Relaxed structures from a DFT study of the aqueous equilibrium [VOF3(H2O)]⁻ + F⁻ ⇌ [VOF4(H2O)]²⁻

They can include metastable forms and fragments. Learned potentials proposed many of the starting structures.

A dissolved species (4 F, 1 O and 1 V atoms, charge -2, doublet), relaxed in B3LYP-D4 in a continuum of water:
6
pbc="F F F"
V 0.088 0.037 0.026
F 0.398 -1.7 -0.695
F -1.21 1.361 0.459
F -0.585 -0.892 1.548
F -0.22 0.558 -1.782
O 1.528 0.636 0.444

A dissolved species with 12 outer waters (4 F, 24 H, 13 O and 1 V atoms, charge -2, doublet), relaxed in B3LYP-D4 in a continuum of water:
42
pbc="F F F"
V -1.117 0.307 -0.559
F -1.44 -1.553 -1.003
F -1.604 2.117 -0.073
F -1.934 0.678 -2.223
F -1.673 -0.165 1.202
O 0.473 0.399 -0.644
O 0.128 3.283 1.692
H -0.543 2.826 1.139
H 0.847 3.502 1.053
O 0.075 -2.169 -3.166
H -0.501 -1.943 -2.4
H 0.598 -2.926 -2.862
O 2.11 -2.015 1.401
H 2.656 -2.58 1.967
H 1.505 -1.529 2.024
O -3.337 -2.17 2.068
H -2.684 -2.885 2.242
H -2.788 -1.437 1.723
O 1.188 1.76 3.66
H 0.801 2.079 4.49
H 0.784 2.329 2.951
O -0.265 3.738 -1.882
H -0.179 3.151 -2.67
H -0.814 3.215 -1.259
O 0.31 -0.752 2.979
H -0.427 -0.564 2.36
H 0.63 0.14 3.258
O 0.055 -3.454 0.231
H 0.833 -2.966 0.591
H -0.495 -2.763 -0.199
O 1.965 3.857 -0.333
H 2.509 3.073 -0.504
H 1.221 3.8 -0.989
O -0.292 1.905 -3.972
H 0.47 1.279 -3.983
H -0.963 1.433 -3.432
O -1.358 -4.124 2.459
H -0.811 -3.901 1.66
H -0.827 -3.83 3.214
O 1.692 -0.047 -3.866
H 1.138 -0.828 -3.617
H 2.064 -0.271 -4.732

A dissolved species with 12 outer waters (4 F, 24 H, 13 O and 1 V atoms, charge -2, doublet), relaxed in B3LYP-D4 in a continuum of water:
42
pbc="F F F"
V -1.176 -0.851 0.796
F -2.155 -2.296 0.094
F -1.38 0.614 1.962
F -2.1 0.204 -0.483
F -1.092 -1.89 2.413
O 0.35 -0.899 0.246
O -1.713 2.698 -1.362
H -0.743 2.764 -1.559
H -1.841 1.774 -1.043
O -1.251 -4.875 0.24
H -1.623 -3.974 0.14
H -0.602 -4.763 0.968
O 1.128 0.089 -2.219
H 0.881 -0.309 -1.353
H 1.966 -0.332 -2.467
O 1.572 3.262 0.834
H 0.624 3.29 1.107
H 1.878 2.362 1.093
O -0.961 -0.165 -4.114
H -0.247 -0.067 -3.449
H -1.478 0.669 -4.061
O 0.575 -0.924 4.333
H -0.041 -1.255 3.644
H 1.005 -1.722 4.675
O 0.982 2.839 -1.842
H 1.276 3.008 -0.913
H 1.135 1.878 -1.986
O 2.379 0.663 1.455
H 1.671 0.112 1.059
H 3.171 0.446 0.941
O 2.326 -2.86 0.646
H 1.67 -2.156 0.454
H 3.041 -2.404 1.115
O -1.166 3.241 1.386
H -1.268 2.3 1.655
H -1.448 3.233 0.446
O -2.516 2.186 -3.937
H -2.183 2.896 -4.506
H -2.267 2.459 -3.017
O 0.492 -4.126 2.345
H -0.101 -3.354 2.459
H 1.231 -3.762 1.807

A dissolved species with 12 outer waters (4 F, 26 H, 14 O and 1 V atoms, charge -2, doublet), relaxed in B3LYP-D4 in a continuum of water:
45
pbc="F F F"
V 1.18 -1.511 -0.134
F 2.08 -0.947 -1.762
F 0.082 -1.423 1.467
F 2.621 -0.671 0.861
F -0.432 -1.701 -1.196
O 1.653 -3.038 -0.062
O 0.429 0.801 -0.223
H 0.61 1.155 -1.124
H 0.858 1.44 0.402
O -1.155 2.443 2.73
H -1.737 3.077 3.174
H -1.658 2.102 1.948
O 0.011 0.069 3.729
H 0.013 -0.48 2.914
H -0.443 0.898 3.467
O -3.108 -2.103 -1.034
H -3.399 -1.233 -1.378
H -2.13 -2.063 -1.118
O -2.615 -1.285 1.597
H -2.921 -1.667 0.742
H -1.642 -1.427 1.58
O 1.386 2.652 1.572
H 0.522 2.73 2.033
H 1.925 2.082 2.169
O -2.185 1.218 0.502
H -2.42 0.365 0.945
H -1.261 1.063 0.179
O -1.202 -0.217 -3.321
H -2.025 0.171 -2.953
H -0.885 -0.799 -2.595
O 2.659 0.726 3.152
H 2.716 0.164 2.346
H 1.771 0.499 3.516
O -3.453 0.6 -1.854
H -4.223 1.151 -2.054
H -3.071 0.95 -1.01
O 1.056 1.324 -2.89
H 1.616 0.556 -2.652
H 0.211 0.896 -3.169
O 5.124 -1.332 0.152
H 5.698 -0.704 0.615
H 4.211 -1.071 0.412
O 1.378 -2.088 -4.115
H 1.632 -1.703 -3.246
H 0.526 -1.672 -4.313

A dissolved species with 12 outer waters (4 F, 26 H, 14 O and 1 V atoms, charge -2, doublet), relaxed in B3LYP-D4 in a continuum of water:
45
pbc="F F F"
V -0.739 0.166 0.418
F 0.454 -0.145 -1.098
F -2.097 0.93 1.518
F 0.412 1.583 0.999
F -2.119 -0.748 -0.522
O -0.18 -1.045 1.359
O -1.38 1.9 -1.086
H -1.655 1.574 -1.974
H -0.576 2.435 -1.25
O -0.367 -1.123 -3.432
H -0.008 -0.754 -2.59
H -0.714 -2.002 -3.155
O -1.183 -3.54 -2.303
H -0.908 -4.342 -2.773
H -0.614 -3.512 -1.495
O 1.128 3.282 -0.904
H 0.973 2.727 -0.106
H 1.957 2.91 -1.284
O 0.425 -3.394 -0.044
H 0.199 -2.583 0.466
H 1.333 -3.239 -0.347
O 3.533 2.094 -1.758
H 4.275 2.531 -1.313
H 3.459 1.206 -1.324
O -0.362 -1.53 4.083
H -0.278 -1.436 3.107
H 0.551 -1.521 4.406
O -1.515 1.036 4.131
H -1.767 1.053 3.178
H -1.113 0.145 4.243
O 3.064 -0.406 -0.732
H 2.097 -0.346 -0.919
H 3.083 -0.581 0.234
O 0.574 2.809 4.376
H 0.462 3.232 5.24
H -0.185 2.177 4.307
O -2.155 0.904 -3.583
H -1.988 1.442 -4.371
H -1.536 0.128 -3.643
O 2.582 -0.966 1.992
H 1.618 -1.003 1.812
H 2.821 -1.876 2.224
O -4.263 -0.109 -2.001
H -3.742 0.311 -2.713
H -3.558 -0.376 -1.37
